Relaxed point defects in CuInHgTe3 (C2221)

Each is one defect in a periodic cell, named by the atoms that it adds and removes. Nearby atoms may have rearranged, and its site needn't be the most stable one. Unless it was free, the lattice is the bulk crystal's, which may come from another functional.

In in place of one Hg atom (Cu8Hg7In9Te24, charge +1), loosely relaxed in r2SCAN+rVV10:
48
Lattice="3.1434 9.5209 6.2871 3.1434 -9.5209 6.2871 12.5735 0 0" pbc="T T T"
In 3.148 1.546 1.545
Cu 6.286 -1.467 1.577
Cu 12.573 -1.492 1.569
In 9.426 1.545 1.604
Te 7.74 -3.024 3.014
Te 14.055 -3.044 2.979
Te 11.192 -0.018 3.146
Te 4.889 -0.001 3.152
Te 7.738 3.024 3.277
Te 14.04 3.069 3.259
Hg 6.318 -4.778 4.669
Hg 12.542 -4.677 4.672
In 3.11 -1.554 4.699
In 9.423 -1.564 4.725
Cu 6.288 1.466 4.718
Cu 12.556 1.497 4.687
Hg 3.184 4.842 4.739
Hg 9.403 4.749 4.754
Te 4.822 3.026 6.136
Te 7.978 -6.497 6.155
Te 14.248 -6.451 6.17
Te 11.115 3.021 6.165
Te 7.661 -0.011 6.295
Te 13.951 0.023 6.269
Te 4.527 9.508 6.285
Te 4.827 -3.053 6.412
Te 11.111 -3.031 6.424
Te 7.985 6.503 6.41
Te 14.244 6.477 6.437
Cu 12.582 -1.481 7.839
Hg 6.309 4.716 7.822
Hg 9.439 -4.8 7.853
In 15.721 -4.773 7.855
Cu 6.276 -1.482 7.88
In 9.431 1.543 7.861
In 15.715 1.577 7.856
Hg 12.563 4.717 7.882
Te 14.04 -3.054 9.295
Te 7.762 -3.032 9.282
Te 4.909 0.027 9.443
Te 11.201 -0.013 9.429
Te 7.74 3.023 9.551
Te 14.037 3.026 9.579
In 9.435 -1.564 10.992
In 15.751 -1.552 11.014
Cu 6.295 1.5 11.033
Cu 12.573 1.466 11.006
Te 13.971 -0.002 12.571

In in place of one Hg atom (Cu8Hg7In9Te24, charge -1), loosely relaxed in r2SCAN+rVV10:
48
Lattice="3.1434 9.5209 6.2871 3.1434 -9.5209 6.2871 12.5735 0 0" pbc="T T T"
Te 1.397 -0.017 0.016
Cu 6.191 -1.537 1.585
Cu 12.576 -1.471 1.602
In 9.277 1.434 1.607
In 3.114 1.631 1.555
Te 7.804 -3.038 2.914
Te 13.968 -3.061 3.087
Te 4.871 0.079 3.09
Te 11.144 -0.027 3.185
Te 13.854 2.971 3.207
Te 7.715 3.03 3.324
Hg 6.272 -4.754 4.609
Hg 3.039 4.635 4.578
In 9.37 -1.584 4.738
In 3.125 -1.499 4.655
Hg 9.51 4.749 4.71
Cu 12.533 1.435 4.808
Cu 6.236 1.503 4.76
Hg 12.669 -4.887 4.852
Te 5.363 -2.467 5.929
Te 7.947 -6.458 6.119
Te 4.746 3.018 6.185
Te 11.191 3.076 6.226
Te 13.932 -0.073 6.345
Te 7.753 0.122 6.337
Te 14.356 6.519 6.319
Te 10.703 9.429 6.26
Te 14.213 -6.614 6.391
Te 11.107 -3.061 6.394
Te 7.94 6.395 6.437
In 16.103 -4.501 7.403
Hg 9.455 -4.809 7.844
Hg 12.757 4.819 7.845
Cu 12.514 -1.543 7.927
In 15.688 1.507 7.886
In 9.455 1.671 7.93
Hg 6.198 4.724 7.896
Cu 6.432 -1.367 8
Te 7.744 -3.084 9.315
Te 14.071 -3.111 9.253
Te 4.866 -0.023 9.484
Te 11.148 -0.016 9.452
Te 7.636 3.017 9.641
Te 14.05 3.025 9.585
In 9.422 -1.616 11.034
In 15.641 -1.619 10.997
Cu 12.559 1.471 10.983
Cu 6.188 1.452 11.112

Hg in place of one Cu atom (Cu19Hg21In20Te60, charge +1), relaxed in r2SCAN+rVV10:
120
Lattice="-3.1434 -9.5209 -12.5743 -3.1434 9.5209 -12.5743 12.5735 0 -12.5743" pbc="T T T"
Te 4.771 0.131 -34.451
Cu 6.31 1.538 -32.957
Te 1.366 0.019 -31.423
Te 7.67 0.004 -31.436
Cu 6.291 -1.473 -29.859
In 3.144 1.558 -29.85
Hg 6.301 4.743 -29.853
Te 7.743 -3.025 -28.423
Te -1.368 0.013 -28.308
Te 4.9 -0.001 -28.288
Te 7.751 3.013 -28.182
Hg 6.269 -4.719 -26.733
In 3.142 -1.565 -26.72
Cu -0.006 1.49 -26.716
Cu 6.295 1.477 -26.731
Te 7.954 -6.473 -25.279
Te -4.782 0.139 -25.293
Te 4.805 3.001 -25.294
Te 1.378 -0.002 -25.161
Te 7.661 -0.01 -25.151
Te 7.817 6.312 -25.165
Te 4.819 -3.034 -25.017
In 6.22 -7.909 -23.618
Hg 3.127 -4.78 -23.587
Hg 9.431 -4.784 -23.577
Cu 0.005 -1.476 -23.58
Cu 6.277 -1.495 -23.577
In 3.135 1.536 -23.578
In 9.43 1.521 -23.58
Hg 0.012 4.738 -23.564
Hg 9.428 7.997 -23.586
In -3.092 1.612 -23.54
Hg 6.191 4.643 -23.495
Te 1.454 -3.024 -22.143
Te 7.749 -3.031 -22.145
Te 4.584 6.49 -22.133
Te -1.369 0.001 -22.005
Te 4.896 -0.009 -22.004
Te 4.584 -6.462 -21.868
Te 1.47 3.029 -21.88
Te 7.758 3.004 -21.872
Cu 3.138 -8.021 -20.432
Hg 0.005 -4.726 -20.44
Hg 6.285 -4.715 -20.438
In 3.135 -1.561 -20.434
In 9.429 -1.568 -20.44
In -3.096 -1.527 -20.384
Cu 0.012 1.487 -20.44
Cu 6.285 1.47 -20.437
Hg 3.13 4.774 -20.412
In 6.227 7.923 -20.378
Hg 9.359 4.735 -20.349
Te 1.675 -6.483 -18.992
Te 7.953 -6.461 -18.968
Te -1.462 3.023 -19.001
Te 4.822 3.019 -18.996
Te 1.378 -0.004 -18.861
Te 7.672 -0.007 -18.871
Te -1.44 -3.038 -18.714
Te 4.814 -3.032 -18.737
Te 1.681 6.488 -18.722
Te 7.96 6.5 -18.704
In -0.005 -7.96 -17.297
Hg -3.163 -4.772 -17.302
Hg 3.147 -4.794 -17.29
Cu 0.008 -1.493 -17.278
Cu 6.28 -1.485 -17.309
In -3.128 1.546 -17.293
In 3.14 1.543 -17.292
In 9.418 1.549 -17.294
Hg 0.016 4.706 -17.299
Hg 6.269 4.709 -17.283
Cu 3.147 8.03 -17.293
Te 7.72 -3.041 -15.875
Te -1.676 6.503 -15.884
Te 4.608 6.49 -15.856
Te 1.473 -3.035 -15.849
Te -1.384 -0.013 -15.714
Te 4.903 -0.007 -15.726
Te 11.184 -0.003 -15.726
Te -1.678 -6.456 -15.612
Te 4.603 -6.488 -15.583
Te 1.462 3.02 -15.583
Te 7.749 3.025 -15.588
Cu -3.19 -7.971 -14.206
In 3.153 -1.569 -14.151
In 9.376 -1.53 -14.205
Cu 6.277 1.481 -14.155
Hg -3.058 4.727 -14.237
Hg 3.159 4.774 -14.167
In 0.055 7.924 -14.204
Hg -0.001 -4.716 -14.143
Hg 6.283 -4.734 -14.138
In -3.145 -1.565 -14.141
Cu 0.01 1.458 -14.148
Te 1.695 -6.465 -12.71
Te -1.464 2.997 -12.712
Te 4.821 3.025 -12.705
Te 1.395 -0.013 -12.577
Te 7.649 -0.005 -12.58
Te 1.703 6.495 -12.454
Te -1.462 -3.031 -12.438
Te 4.828 -3.034 -12.44
Hg 0.108 4.641 -11.093
Cu 0.007 -1.49 -11.004
Cu 6.275 -1.487 -11.004
In 3.157 1.534 -11.005
Te 1.465 -3.032 -9.563
Te -1.379 -0.013 -9.432
Te 4.909 -0.006 -9.416
Te -1.527 6.317 -9.433
Te -1.681 -6.477 -9.299
Te 1.488 3.005 -9.291
Hg 0.013 -4.723 -7.85
In 3.145 -1.568 -7.856
Cu -0.004 1.475 -7.866
Te -1.458 3.011 -6.407
Te 1.386 0.006 -6.295
Te -1.463 -3.033 -6.16
Cu -0.008 -1.473 -4.74

Cu in place of one Hg atom (Cu21Hg19In20Te60, charge -1), relaxed in r2SCAN+rVV10:
120
Lattice="-3.1434 -9.5209 -12.5743 -3.1434 9.5209 -12.5743 12.5735 0 -12.5743" pbc="T T T"
Te 4.908 0.028 -34.578
Cu 6.312 1.556 -33.046
Te 7.664 0.037 -31.459
Te 1.387 0.011 -31.439
Cu 6.289 -1.462 -29.871
In 3.148 1.573 -29.864
Hg 6.294 4.739 -29.894
Te 7.736 -3.011 -28.413
Te -1.389 0.009 -28.294
Te 4.898 0.008 -28.287
Te 7.755 3.04 -28.175
Hg 6.379 -4.794 -26.668
In 3.154 -1.57 -26.711
Cu -0.009 1.493 -26.715
Cu 6.3 1.489 -26.729
Te 4.826 3.03 -25.281
Te 1.389 0.008 -25.155
Te 7.674 -0.008 -25.152
Te 8.107 -6.337 -25.119
Te -4.908 0.024 -25.148
Te 4.842 -3.041 -25.029
Te 7.966 6.496 -25.011
In 6.336 -7.891 -23.608
Hg 3.164 -4.788 -23.576
Cu 9.433 -4.772 -23.569
Cu -0.006 -1.467 -23.579
Cu 6.345 -1.541 -23.558
In 3.163 1.536 -23.568
In 9.426 1.544 -23.575
Hg -0.022 4.733 -23.58
Hg 6.282 4.734 -23.571
Cu 9.43 8.051 -23.576
In -3.199 1.626 -23.537
Te 7.888 -3.156 -22.272
Te 1.466 -3.017 -22.144
Te 4.602 6.505 -22.138
Te -1.406 0.027 -22.014
Te 4.929 -0.035 -22.008
Te 4.619 -6.48 -21.871
Te 1.479 3.037 -21.883
Te 7.753 3.038 -21.869
Hg 6.338 -4.656 -20.522
In 9.395 -1.62 -20.481
Cu 3.146 -8.019 -20.437
Hg 0.006 -4.72 -20.438
In 3.15 -1.561 -20.426
In -3.143 -1.544 -20.429
Cu 0.009 1.49 -20.444
Cu 6.285 1.479 -20.435
Hg 3.148 4.798 -20.423
Hg 9.433 4.801 -20.422
In 6.295 7.979 -20.443
Te 1.677 -6.48 -18.989
Te 7.947 -6.47 -19.004
Te -1.484 3.033 -19.014
Te 4.827 3.032 -18.984
Te 1.38 -0.003 -18.861
Te 7.677 -0.017 -18.881
Te -1.471 -3.034 -18.73
Te 4.839 -3.043 -18.743
Te 1.678 6.494 -18.722
Te 7.964 6.504 -18.725
In -0.014 -7.943 -17.282
Hg -3.153 -4.783 -17.252
Hg 3.141 -4.772 -17.287
Cu -0.002 -1.499 -17.283
Cu 6.29 -1.491 -17.296
In -3.131 1.543 -17.286
In 3.143 1.548 -17.287
In 9.425 1.543 -17.297
Hg -0.02 4.721 -17.308
Hg 6.302 4.725 -17.272
Cu 3.146 8.045 -17.29
Te -1.681 6.499 -15.856
Te 4.609 6.496 -15.852
Te 1.442 -3.048 -15.828
Te 7.757 -3.029 -15.849
Te -1.39 -0.022 -15.697
Te 4.902 -0.008 -15.714
Te 11.196 0.028 -15.695
Te -1.684 -6.485 -15.561
Te 4.601 -6.482 -15.586
Te 1.458 3.033 -15.594
Te 7.775 3.037 -15.574
Hg -3.147 4.801 -14.15
Hg 3.141 4.794 -14.152
Cu -3.208 -7.973 -14.077
Hg -0.066 -4.667 -14.057
Hg 6.283 -4.723 -14.143
In -3.113 -1.618 -14.097
In 3.13 -1.563 -14.148
In 9.432 -1.547 -14.146
Cu 0.001 1.48 -14.144
Cu 6.288 1.487 -14.149
In -0.011 7.978 -14.141
Te 1.659 -6.484 -12.705
Te -1.471 3.033 -12.707
Te 4.813 3.03 -12.703
Te 1.348 -0.037 -12.568
Te 7.699 0.035 -12.57
Te 4.824 -3.02 -12.439
Te 1.68 6.499 -12.447
Te -1.611 -3.162 -12.306
Cu -0.076 -1.548 -11.019
Cu 6.294 -1.46 -11.017
In 3.123 1.536 -11.019
Hg -0.001 4.735 -11.005
Te 1.445 -3.036 -9.553
Te -1.68 6.499 -9.562
Te -1.833 -6.347 -9.445
Te -1.393 -0.012 -9.426
Te 4.898 0.009 -9.428
Te 1.465 3.034 -9.305
Hg -0.09 -4.796 -7.919
In 3.136 -1.568 -7.865
Cu -0.005 1.485 -7.866
Te -1.461 3.037 -6.41
Te 1.388 0.011 -6.292
Te -1.454 -3.019 -6.169
Cu -0.006 -1.47 -4.72

One Cu vacancy (Cu19Hg20In20Te60, charge -1), relaxed in r2SCAN+rVV10:
119
Lattice="-3.1434 -9.5209 -12.5743 -3.1434 9.5209 -12.5743 12.5735 0 -12.5743" pbc="T T T"
Te 4.939 -0.096 -34.645
Cu 6.239 1.435 -33.063
Te 7.67 -0.005 -31.459
Te 1.384 -0.003 -31.436
Cu 6.285 -1.483 -29.876
In 3.141 1.553 -29.867
Hg 6.269 4.719 -29.87
Te 7.748 -3.029 -28.424
Te -1.377 -0.008 -28.294
Te 4.903 0 -28.292
Te 7.759 3.036 -28.17
Hg 6.315 -4.752 -26.702
In 3.146 -1.563 -26.722
Cu -0.006 1.486 -26.715
Cu 6.295 1.487 -26.73
Te 7.972 -6.525 -25.272
Te 4.837 3.038 -25.275
Te 1.388 0.002 -25.151
Te -4.938 -0.089 -25.091
Te 7.673 0.007 -25.143
Te 4.829 -3.037 -25.019
Te 8.049 6.595 -24.942
Hg 6.355 4.787 -23.654
Hg 3.145 -4.795 -23.569
Hg 9.433 -4.816 -23.58
Cu -0.009 -1.478 -23.58
Cu 6.285 -1.489 -23.575
In -3.173 1.507 -23.625
In 3.15 1.559 -23.585
In 9.431 1.585 -23.578
Hg 0.001 4.727 -23.578
In 6.318 -8.012 -23.525
Te 1.464 -3.02 -22.138
Te 7.756 -3.035 -22.14
Te 4.623 6.491 -22.142
Te -1.399 -0.001 -22.002
Te 4.905 0.005 -22.002
Te 4.613 -6.489 -21.876
Te 1.474 3.033 -21.877
Te 7.757 3.069 -21.881
In -3.163 -1.609 -20.463
Hg 9.521 4.83 -20.489
In 6.312 7.996 -20.45
Cu 3.148 -8.034 -20.436
Hg -0.006 -4.726 -20.435
Hg 6.292 -4.735 -20.428
In 3.147 -1.556 -20.431
In 9.432 -1.559 -20.433
Cu 0.004 1.48 -20.45
Cu 6.298 1.51 -20.449
Hg 3.163 4.805 -20.447
Te 1.673 -6.491 -18.993
Te 7.97 -6.512 -19.007
Te -1.462 3.027 -19.001
Te 4.823 3.032 -18.99
Te 1.383 0.004 -18.863
Te 7.673 0.013 -18.868
Te -1.465 -3.028 -18.727
Te 4.831 -3.027 -18.724
Te 1.678 6.478 -18.728
Te 7.977 6.482 -18.75
In 0.003 -7.975 -17.285
Hg -3.133 -4.8 -17.28
Hg 3.147 -4.797 -17.291
Cu -0.006 -1.479 -17.288
Cu 6.29 -1.472 -17.282
In -3.152 1.545 -17.308
In 9.442 1.543 -17.275
In 3.144 1.558 -17.288
Hg -0.024 4.732 -17.278
Hg 6.311 4.735 -17.301
Cu 3.149 8.021 -17.294
Te 1.465 -3.028 -15.855
Te 7.756 -3.022 -15.847
Te -1.685 6.477 -15.826
Te 4.609 6.479 -15.848
Te -1.39 0.007 -15.711
Te 4.903 0.008 -15.709
Te 11.19 -0.008 -15.695
Te -1.676 -6.501 -15.578
Te 4.611 -6.488 -15.584
Te 1.467 3.036 -15.589
Te 7.755 3.032 -15.584
Cu -3.086 -8.081 -14.111
Hg 0.005 -4.733 -14.145
Hg 6.298 -4.727 -14.144
In -3.146 -1.559 -14.142
In 3.141 -1.556 -14.144
In 9.458 -1.608 -14.107
Cu -0.01 1.506 -14.142
Cu 6.297 1.483 -14.137
Hg -3.231 4.833 -14.087
Hg 3.129 4.803 -14.124
In -0.022 7.998 -14.13
Te 1.676 -6.492 -12.697
Te 4.822 3.03 -12.702
Te -1.468 3.063 -12.702
Te 1.381 0.011 -12.577
Te 7.689 0 -12.574
Te -1.462 -3.031 -12.439
Te 4.825 -3.026 -12.442
Te 1.664 6.491 -12.436
Cu 0 -1.478 -10.997
Cu 6.293 -1.479 -11.003
In 3.137 1.563 -10.994
Hg -0.076 4.795 -10.926
Te 1.46 -3.031 -9.561
Te -1.762 6.603 -9.628
Te -1.39 0.01 -9.429
Te 4.898 0.002 -9.427
Te -1.681 -6.518 -9.311
Te 1.451 3.046 -9.308
Hg -0.022 -4.748 -7.872
In 3.142 -1.561 -7.852
Cu 0.005 1.484 -7.855
Te -1.465 3.029 -6.413
Te 1.379 -0.008 -6.279
Te -1.465 -3.035 -6.153
Cu -0.003 -1.499 -4.695
